FrNa2SbS4 (I-42m)

The starting structure is a guess, made by putting other elements into another crystal's structure, with its cell estimated from like compounds, by learned potentials and a fit to DFT's volumes.

Method
Our DFT code relaxed the cell in HSE06, with our DFT code's soft PAW datasets, plane waves to 480 eV, Gaussian smearing of 0.02 eV. A copy was also relaxed with r2SCAN (our DFT code) and the machine-learned potential PET-MAD-S 1.6.

Computing times, on virtual CPUs of a shared AMD EPYC server
Method | k-points | One run
HSE06 (our DFT code) | 4×4×4 | 99 s on 2 CPUs
HSE06 (VASP) | 3×3×3 | not given
r2SCAN (our DFT code) | 4×4×4 | 42 s on 1 CPU
r2SCAN+rVV10 (our DFT code) | 4×4×4 | 22 s on 1 CPU
TASK (VASP) | 4×4×4 | not given
HISS (our DFT code) | 3×3×3 | 72 s on 1 CPU
PET-MAD-S 1.6 | n/a | under 1 s on 1 CPU
One run is the wall time to compute the 8-atom cell from scratch, at fixed geometry with those k-points, plus any analysis of its bands, orbitals and charges, which differs between methods. Semilocal runs correct the energies, forces and stresses of HSE06 (VASP) for a coarse k-mesh, and a single run's time leaves them out.

Spin-orbit coupling is left out of the properties listed below, though the crystal holds Sb. The formation energy's elemental references include the S8 molecule.

Properties
Property | HSE06 | r2SCAN | PET-MAD-S 1.6
Band gap (eV) | 3.45 | 2.75 | n/a
Formation energy (eV/atom) | −0.914 | −1.000 | −0.989
Volume per atom (Å³) | 31.17 | 30.86 | 31.10
Bulk modulus (GPa) | n/a | n/a | 23
Harmonic-mean hole mass (m_e) | n/a | 1.52 | n/a
Shear modulus (GPa) | n/a | n/a | 9

In HSE06 the gap is indirect; the conduction edge is mainly S p, Sb s and S s.

Stability
At 0 K, PBEsol in our DFT code finds no imaginary vibration at the zone centre.

Structure
The crystal is tetragonal (I-42m). Its primitive cell in extended XYZ format, in Å:
8
Lattice="-3.6845 3.6845 -4.5919 3.6845 -3.6845 -4.5919 -3.6845 -3.6845 4.5919" pbc="T T T"
Na -3.684 0 -2.296
Na 0 -3.684 -2.296
S -2.334 -2.334 -1.346
S 1.351 -1.351 -3.246
S -1.351 -1.351 -5.937
S -1.351 1.351 -3.246
Sb 0 0 -4.592
Fr 0 0 0

Fr has 8 S at 3.56 to 3.77 Å; Na has 4 S at 2.86 Å; Sb has 4 S at 2.34 Å.